Relaxed surfaces of BeNi2Co3Ge3 (P63/mcm)

Miller indices refer to the conventional cell with roughly a = 6.9 Å, c = 4.8 Å. A slab's termination, or an adsorbate's site, needn't be the most stable one. Unless it was free, the lattice is the bulk crystal's, which may come from another functional.

A (10-10) slab (4 Be, 12 Co, 12 Ge and 8 Ni atoms), relaxed in RPBE with the first 18 atoms held:
36
Lattice="4.9278 0 0 0 7.0234 0 0 0 24.7276" pbc="T T F"
Ge 1.232 2.073 5.718
Ge 3.696 4.95 5.718
Co 3.696 2.579 6.106
Co 1.232 4.444 6.106
Ni 0 0 6.2
Ni 2.464 0 6.2
Be 0 3.512 7.841
Be 2.464 3.512 7.841
Ge 3.696 0.981 7.997
Ge 1.232 6.043 7.997
Co 1.232 1.553 8.179
Co 3.696 5.471 8.179
Co 3.696 2.557 9.727
Co 1.232 4.467 9.727
Ni 0 0 10.1
Ni 2.464 0 10.1
Ge 1.232 2.177 10.385
Ge 3.696 4.847 10.385
Ge 3.696 1.338 11.79
Ge 1.232 5.685 11.79
Ni 0 3.512 12.095
Ni 2.464 3.512 12.095
Co 1.232 0.895 12.53
Co 3.696 6.128 12.53
Co 3.696 1.95 14.003
Co 1.232 5.073 14.003
Ge 1.232 2.525 14.21
Ge 3.696 4.498 14.21
Be 0 0 14.405
Be 2.464 0 14.405
Ni 0 3.512 15.999
Ni 2.464 3.512 15.999
Co 1.232 0.94 16.137
Co 3.696 6.083 16.137
Ge 3.696 1.44 16.48
Ge 1.232 5.584 16.48

A (10-10) slab with H added as an adsorbate (8 Be, 24 Co, 24 Ge, 1 H and 16 Ni atoms), relaxed in RPBE with the first 36 atoms held:
73
Lattice="4.9278 7.0234 0 -4.9278 7.0234 0 0 0 24.7276" pbc="T T F"
Ge 1.232 2.073 5.718
Ge -1.232 4.95 5.718
Ge 1.232 9.096 5.718
Ge -1.232 11.974 5.718
Co -1.232 2.579 6.106
Co 1.232 4.444 6.106
Co -1.232 9.603 6.106
Co 1.232 11.468 6.106
Ni 0 0 6.2
Ni -2.464 7.023 6.2
Ni 0 7.023 6.2
Ni 2.464 7.023 6.2
Be -2.464 3.512 7.841
Be 0 3.512 7.841
Be 2.464 3.512 7.841
Be 0 10.535 7.841
Ge -3.696 6.043 7.997
Ge 1.232 6.043 7.997
Ge -1.232 8.004 7.997
Ge 3.696 8.004 7.997
Co -1.232 5.471 8.179
Co 3.696 5.471 8.179
Co -3.696 8.576 8.179
Co 1.232 8.576 8.179
Co -1.232 2.557 9.727
Co 1.232 4.467 9.727
Co -1.232 9.58 9.727
Co 1.232 11.49 9.727
Ni 0 0 10.1
Ni -2.464 7.023 10.1
Ni 0 7.023 10.1
Ni 2.464 7.023 10.1
Ge 1.232 2.177 10.385
Ge -1.232 4.847 10.385
Ge 1.232 9.2 10.385
Ge -1.232 11.87 10.385
Ge -3.704 5.665 11.801
Ge 1.217 5.688 11.809
Ge -1.238 8.361 11.788
Ge 3.692 8.357 11.798
Ni -0.05 3.492 12.091
Ni 2.417 3.554 12.104
Ni -0.045 10.515 12.106
Ni 2.42 10.552 12.122
Co -1.235 6.118 12.531
Co 3.727 6.114 12.531
Co -3.663 7.899 12.506
Co 1.265 7.937 12.503
Co 1.03 5.086 14.048
Co -1.417 8.976 13.999
Co 3.54 8.954 14.034
Ge 1.122 2.547 14.145
Co 1.054 12.156 14.053
Ge -1.338 4.466 14.218
Ge 1.132 9.578 14.184
Ge -1.36 11.502 14.233
Be 2.494 6.907 14.334
Be -0.003 7.139 14.303
Be 0.035 0.131 14.358
Be -2.458 6.964 14.404
Co -0.857 6.052 16.031
Co 1.428 7.885 16.027
Ni 2.475 10.484 16.013
Ni 0.015 10.564 15.979
Ni 0.048 3.451 16.065
Co 4.001 6.111 16.062
Ni -2.452 10.364 16.065
Co -3.61 7.981 16.157
Ge 1.524 5.54 16.445
Ge -1 8.399 16.399
Ge -3.452 5.589 16.48
Ge 3.774 8.427 16.481
H 1.267 2.541 16.937

A (10-10) slab with H added as an adsorbate (8 Be, 24 Co, 24 Ge, 1 H and 16 Ni atoms), relaxed in RPBE with the first 36 atoms held:
73
Lattice="4.9278 7.0234 0 -4.9278 7.0234 0 0 0 24.7276" pbc="T T F"
Ge 1.232 2.073 5.718
Ge -1.232 4.95 5.718
Ge 1.232 9.096 5.718
Ge -1.232 11.974 5.718
Co -1.232 2.579 6.106
Co 1.232 4.444 6.106
Co -1.232 9.603 6.106
Co 1.232 11.468 6.106
Ni 0 0 6.2
Ni -2.464 7.023 6.2
Ni 0 7.023 6.2
Ni 2.464 7.023 6.2
Be -2.464 3.512 7.841
Be 0 3.512 7.841
Be 2.464 3.512 7.841
Be 0 10.535 7.841
Ge -3.696 6.043 7.997
Ge 1.232 6.043 7.997
Ge -1.232 8.004 7.997
Ge 3.696 8.004 7.997
Co -1.232 5.471 8.179
Co 3.696 5.471 8.179
Co -3.696 8.576 8.179
Co 1.232 8.576 8.179
Co -1.232 2.557 9.727
Co 1.232 4.467 9.727
Co -1.232 9.58 9.727
Co 1.232 11.49 9.727
Ni 0 0 10.1
Ni -2.464 7.023 10.1
Ni 0 7.023 10.1
Ni 2.464 7.023 10.1
Ge 1.232 2.177 10.385
Ge -1.232 4.847 10.385
Ge 1.232 9.2 10.385
Ge -1.232 11.87 10.385
Ge -3.699 5.687 11.789
Ge 1.229 5.684 11.796
Ge -1.229 8.359 11.789
Ge 3.699 8.363 11.796
Ni -2.465 3.514 12.098
Ni 0 3.512 12.082
Ni -2.463 10.533 12.098
Ni 0 10.535 12.089
Co -1.236 6.123 12.53
Co 3.682 6.128 12.539
Co -3.691 7.923 12.53
Co 1.246 7.919 12.539
Co -1.211 1.986 14.007
Co 1.211 5.037 14.007
Co -1.224 8.97 13.998
Co 1.224 12.101 13.998
Ge 1.244 2.51 14.229
Ge -1.244 4.513 14.229
Ge 1.228 9.56 14.207
Ge -1.228 11.51 14.207
Be -4.918 7.033 14.403
Be -2.464 7.023 14.42
Be -0.01 7.014 14.403
Be 2.464 7.023 14.412
Ni 2.461 3.526 16.002
Ni 0 10.535 16.004
Ni 2.467 10.521 16.002
Ni 0 3.512 16.1
Co 3.729 6.065 16.142
Co 1.198 7.982 16.142
Co -1.224 6.109 16.162
Co -3.704 7.938 16.162
Ge 1.257 5.616 16.429
Ge 3.671 8.431 16.429
Ge -3.686 5.57 16.487
Ge -1.241 8.477 16.487
H 0 3.512 17.582

A (10-10) slab with S added as an adsorbate (8 Be, 24 Co, 24 Ge, 16 Ni and 1 S atoms), relaxed in RPBE with the first 36 atoms held:
73
Lattice="4.9278 7.0234 0 -4.9278 7.0234 0 0 0 24.7276" pbc="T T F"
Ge 1.232 2.073 5.718
Ge -1.232 4.95 5.718
Ge 1.232 9.096 5.718
Ge -1.232 11.974 5.718
Co -1.232 2.579 6.106
Co 1.232 4.444 6.106
Co -1.232 9.603 6.106
Co 1.232 11.468 6.106
Ni 0 0 6.2
Ni -2.464 7.023 6.2
Ni 0 7.023 6.2
Ni 2.464 7.023 6.2
Be -2.464 3.512 7.841
Be 0 3.512 7.841
Be 2.464 3.512 7.841
Be 0 10.535 7.841
Ge -3.696 6.043 7.997
Ge 1.232 6.043 7.997
Ge -1.232 8.004 7.997
Ge 3.696 8.004 7.997
Co -1.232 5.471 8.179
Co 3.696 5.471 8.179
Co -3.696 8.576 8.179
Co 1.232 8.576 8.179
Co -1.232 2.557 9.727
Co 1.232 4.467 9.727
Co -1.232 9.58 9.727
Co 1.232 11.49 9.727
Ni 0 0 10.1
Ni -2.464 7.023 10.1
Ni 0 7.023 10.1
Ni 2.464 7.023 10.1
Ge 1.232 2.177 10.385
Ge -1.232 4.847 10.385
Ge 1.232 9.2 10.385
Ge -1.232 11.87 10.385
Ge -3.692 5.695 11.748
Ge 1.228 5.695 11.748
Ge -1.232 8.397 11.856
Ge 3.696 8.368 11.85
Ni -0.001 3.474 12.084
Ni -2.456 10.525 12.134
Ni -0.007 10.525 12.134
Ni 2.465 10.497 12.084
Co 3.696 6.123 12.467
Co -1.232 6.152 12.509
Co -3.666 7.924 12.545
Co 1.202 7.924 12.545
Co 1.184 5.084 13.939
Co 1.28 12.108 13.939
Ge -1.232 4.479 14.136
Co -1.232 1.938 14.155
Ge 1.217 2.638 14.187
Co -1.232 8.813 14.211
Ge 1.247 9.661 14.187
Ge -1.232 11.644 14.216
Be -4.908 7.027 14.327
Be 2.444 7.027 14.327
Be -2.504 6.983 14.404
Be 0.04 6.983 14.404
Ni 2.438 3.692 15.952
Ni 0.026 10.715 15.952
Ni -2.46 3.88 16.125
Ni -0.004 3.88 16.125
Co 3.696 6.54 16.138
Co -3.81 8.229 16.052
Co 1.346 8.229 16.052
Ge -3.825 5.878 16.296
Ge 1.361 5.878 16.296
Co -1.232 6.6 16.262
Ge -1.232 1.778 16.66
Ge -1.232 8.845 16.735
S -1.232 4.909 17.675

A (10-10) slab with S added as an adsorbate (8 Be, 24 Co, 24 Ge, 16 Ni and 1 S atoms), relaxed in RPBE with the first 36 atoms held:
73
Lattice="4.9278 7.0234 0 -4.9278 7.0234 0 0 0 24.7276" pbc="T T F"
Ge 1.232 2.073 5.718
Ge -1.232 4.95 5.718
Ge 1.232 9.096 5.718
Ge -1.232 11.974 5.718
Co -1.232 2.579 6.106
Co 1.232 4.444 6.106
Co -1.232 9.603 6.106
Co 1.232 11.468 6.106
Ni 0 0 6.2
Ni -2.464 7.023 6.2
Ni 0 7.023 6.2
Ni 2.464 7.023 6.2
Be -2.464 3.512 7.841
Be 0 3.512 7.841
Be 2.464 3.512 7.841
Be 0 10.535 7.841
Ge -3.696 6.043 7.997
Ge 1.232 6.043 7.997
Ge -1.232 8.004 7.997
Ge 3.696 8.004 7.997
Co -1.232 5.471 8.179
Co 3.696 5.471 8.179
Co -3.696 8.576 8.179
Co 1.232 8.576 8.179
Co -1.232 2.557 9.727
Co 1.232 4.467 9.727
Co -1.232 9.58 9.727
Co 1.232 11.49 9.727
Ni 0 0 10.1
Ni -2.464 7.023 10.1
Ni 0 7.023 10.1
Ni 2.464 7.023 10.1
Ge 1.232 2.177 10.385
Ge -1.232 4.847 10.385
Ge 1.232 9.2 10.385
Ge -1.232 11.87 10.385
Ge -3.676 5.678 11.795
Ge 1.245 5.696 11.778
Ge -1.231 8.359 11.808
Ge 3.725 8.375 11.846
Ni -2.402 3.465 12.116
Ni 0.062 3.566 12.131
Ni -2.407 10.504 12.083
Ni 0.059 10.558 12.123
Co -1.268 6.103 12.516
Co 3.687 6.111 12.46
Co -3.703 7.924 12.55
Co 1.162 7.948 12.493
Co -3.4 5.154 14.037
Co 1.507 5.162 14.004
Co -0.947 1.985 14.099
Co -1.087 8.957 14.066
Ge 1.398 2.597 14.219
Be 2.456 7.233 14.222
Ge 1.379 9.598 14.171
Ge -1.052 11.527 14.179
Ge -0.98 4.499 14.263
Be -0.024 6.911 14.288
Be -0.004 13.921 14.289
Be -2.538 7.215 14.389
Co 3.363 6.237 15.899
Ni -2.429 3.65 15.966
Ni 2.463 3.74 16.037
Co -1.521 6.196 16.017
Co 0.966 7.937 15.992
Ni 0.024 10.454 15.968
Ni 0.051 3.337 16.24
Co -4.205 7.873 16.205
Ge 0.925 5.624 16.377
Ge 0.946 12.595 16.438
Ge -1.358 8.505 16.487
Ge 3.304 8.503 16.502
S 1.584 2.365 17.635

A (10-10) slab (8 Be, 24 Co, 24 Ge and 16 Ni atoms), relaxed in RPBE with the first 36 atoms held:
72
Lattice="4.9278 7.0234 0 -4.9278 7.0234 0 0 0 24.7276" pbc="T T F"
Ge 1.232 2.073 5.718
Ge -1.232 4.95 5.718
Ge 1.232 9.096 5.718
Ge -1.232 11.974 5.718
Co -1.232 2.579 6.106
Co 1.232 4.444 6.106
Co -1.232 9.603 6.106
Co 1.232 11.468 6.106
Ni 0 0 6.2
Ni -2.464 7.023 6.2
Ni 0 7.023 6.2
Ni 2.464 7.023 6.2
Be -2.464 3.512 7.841
Be 0 3.512 7.841
Be 2.464 3.512 7.841
Be 0 10.535 7.841
Ge -3.696 6.043 7.997
Ge 1.232 6.043 7.997
Ge -1.232 8.004 7.997
Ge 3.696 8.004 7.997
Co -1.232 5.471 8.179
Co 3.696 5.471 8.179
Co -3.696 8.576 8.179
Co 1.232 8.576 8.179
Co -1.232 2.557 9.727
Co 1.232 4.467 9.727
Co -1.232 9.58 9.727
Co 1.232 11.49 9.727
Ni 0 0 10.1
Ni -2.464 7.023 10.1
Ni 0 7.023 10.1
Ni 2.464 7.023 10.1
Ge 1.232 2.177 10.385
Ge -1.232 4.847 10.385
Ge 1.232 9.2 10.385
Ge -1.232 11.87 10.385
Ge -3.695 5.694 11.755
Ge 1.231 5.694 11.755
Ge -1.232 8.375 11.832
Ge 3.696 8.374 11.839
Ni -0.007 3.489 12.11
Ni -2.461 10.521 12.103
Ni -0.003 10.521 12.103
Ni 2.47 10.512 12.11
Co -1.232 6.129 12.489
Co 3.696 6.13 12.493
Co -3.687 7.927 12.546
Co 1.224 7.927 12.546
Co 1.219 5.08 13.938
Co 1.245 12.104 13.938
Co -1.232 1.872 14.133
Co -1.232 8.937 14.102
Ge 1.222 2.607 14.19
Ge -1.232 4.581 14.223
Ge 1.242 9.63 14.19
Ge -1.232 11.61 14.233
Be -4.896 6.991 14.383
Be -2.482 7.01 14.388
Be 0.018 7.01 14.388
Be 2.432 6.991 14.383
Ni 2.451 3.631 15.982
Ni -2.472 3.671 16.005
Ni 0.008 3.671 16.005
Ni 0.012 10.654 15.982
Co -3.722 8.151 16.074
Co 1.259 8.151 16.074
Co -1.232 6.343 16.161
Co 3.696 6.429 16.175
Ge -3.719 5.761 16.366
Ge 1.255 5.761 16.366
Ge -1.232 8.667 16.618
Ge 3.696 8.728 16.68

A (10-10) slab (8 Be, 24 Co, 24 Ge and 16 Ni atoms), relaxed in RPBE with the first 36 atoms held:
72
Lattice="4.9278 7.0234 0 -4.9278 7.0234 0 0 0 24.7276" pbc="T T F"
Ge 1.232 2.073 5.718
Ge -1.232 4.95 5.718
Ge 1.232 9.096 5.718
Ge -1.232 11.974 5.718
Co -1.232 2.579 6.106
Co 1.232 4.444 6.106
Co -1.232 9.603 6.106
Co 1.232 11.468 6.106
Ni 0 0 6.2
Ni -2.464 7.023 6.2
Ni 0 7.023 6.2
Ni 2.464 7.023 6.2
Be -2.464 3.512 7.841
Be 0 3.512 7.841
Be 2.464 3.512 7.841
Be 0 10.535 7.841
Ge -3.696 6.043 7.997
Ge 1.232 6.043 7.997
Ge -1.232 8.004 7.997
Ge 3.696 8.004 7.997
Co -1.232 5.471 8.179
Co 3.696 5.471 8.179
Co -3.696 8.576 8.179
Co 1.232 8.576 8.179
Co -1.232 2.557 9.727
Co 1.232 4.467 9.727
Co -1.232 9.58 9.727
Co 1.232 11.49 9.727
Ni 0 0 10.1
Ni -2.464 7.023 10.1
Ni 0 7.023 10.1
Ni 2.464 7.023 10.1
Ge 1.232 2.177 10.385
Ge -1.232 4.847 10.385
Ge 1.232 9.2 10.385
Ge -1.232 11.87 10.385
Ge -3.709 5.683 11.803
Ge 1.219 5.683 11.802
Ge -1.246 8.365 11.801
Ge 3.682 8.366 11.801
Ni -0.06 3.479 12.121
Ni 2.404 3.545 12.114
Ni -0.06 10.502 12.121
Ni 2.404 10.571 12.117
Co -1.207 6.115 12.501
Co 3.72 6.116 12.501
Co -3.676 7.934 12.503
Co 1.253 7.934 12.503
Co 1.002 5.113 14.04
Co -1.463 8.933 14.039
Co 3.46 8.932 14.04
Co 0.998 12.14 14.043
Ge 1.091 2.543 14.202
Ge -1.377 4.487 14.203
Ge 1.088 9.567 14.203
Ge -1.378 11.509 14.202
Be 0.011 0.134 14.318
Be -2.443 6.883 14.315
Be 2.486 6.881 14.315
Be 0.014 7.156 14.314
Ni 0.017 3.596 16.005
Co -0.916 6.142 16.031
Co 4.009 6.138 16.033
Co -3.373 7.91 16.017
Co 1.556 7.906 16.017
Ni -2.445 10.456 16.009
Ni 2.482 10.456 16.008
Ni 0.018 10.622 16.006
Ge -0.951 1.454 16.451
Ge -3.418 5.576 16.456
Ge 1.507 5.572 16.458
Ge -0.95 8.479 16.452
